Computed properties of BaCo2C2 (I4/mmm)

This crystal was built from SrCo2C2 (I4/mmm; itself a constructed crystal) by replacing Sr by Ba.

Method
Structure relaxed by r2SCAN in our DFT code. Relaxed separately: PBEsol (our DFT code).

Computing times, on virtual CPUs of a shared AMD EPYC server
Method | k-points | One run
r2SCAN (our DFT code) | 12×12×12 | 42 s on 1 CPU
PBEsol (our DFT code) | 12×12×12 | 33 s on 1 CPU
TM (VASP) | 12×12×12 | not given
MS2 (VASP) | 12×12×12 | not given
HSE06 (our DFT code) | 10×10×10 | 44 s on 6 CPUs
HSE12s (our DFT code) | 10×10×10 | 43 s on 6 CPUs
One run is the wall time to compute the 5-atom cell from scratch, at fixed geometry with those k-points, plus any analysis of its bands, orbitals and charges, which differs between methods.

The properties listed below are for a state with no moment on Co. The formation energy's elemental references include diamond-cubic C. The plasma energy is the unscreened one, from the bands' slopes on the Fermi surface, which was sampled on a fine grid of its own, and not on the k-mesh. It is not the plasmon's energy, which is shifted by transitions between bands. Among metals that have been measured, Drude fits to optical data mostly come within 10% of such values for simple and noble metals. They are up to about 40% lower for transition metals and their compounds, and lower still for strongly correlated ones. The mean over directions is a root mean square. The resistivity is only the part that phonons cause in a perfect, ordered crystal, by the Boltzmann equation with harmonic phonons and no thermal expansion. In tests, half of 74 compounds measured 1.1 to 2 times r2SCAN's value, or 1.2 to 2.1 times PBEsol's, in part from their defects. A quarter measured more, carbides often several times as much, and a few about a third less than was computed. The mean over directions is the inverse of the mean conductivity, and is near a polycrystal's value.

Properties
Formation energy (eV/atom): r2SCAN gives −0.035, PBEsol gives −0.097
Volume per atom (Å³): r2SCAN gives 13.31, PBEsol gives 12.97
Resistivity from phonons at 300 K (mean over directions), in μΩ cm: r2SCAN gives 21.2, PBEsol gives 19.6
Drude plasma energy (mean over directions), in eV: r2SCAN gives 3.17, PBEsol gives 3.28

It has no band gap in r2SCAN. It has none in HSE06 or HSE12s either. The machine-learned potential SevenNet-l3i5 disagrees on the volume per atom, giving 14.45 Å³.

Stability
At 0 K, r2SCAN finds no imaginary vibration in a supercell of 320 atoms, though the machine-learned potential SevenNet-l3i5 finds it unstable, with imaginary vibration in a supercell of 40 atoms (down to 34i cm⁻¹).

Structure
The crystal is tetragonal (I4/mmm). Its primitive cell in POSCAR format:
BaCo2C2
1.0
0 -3.3977 0
-3.3977 0 0
1.6989 -1.6989 -5.7631
C Co Ba
2 2 1
Direct
0.3289 0.6711 0.3421
0.6711 0.3289 0.6579
0.75 0.75 0.5
0.25 0.25 0.5
0 0 0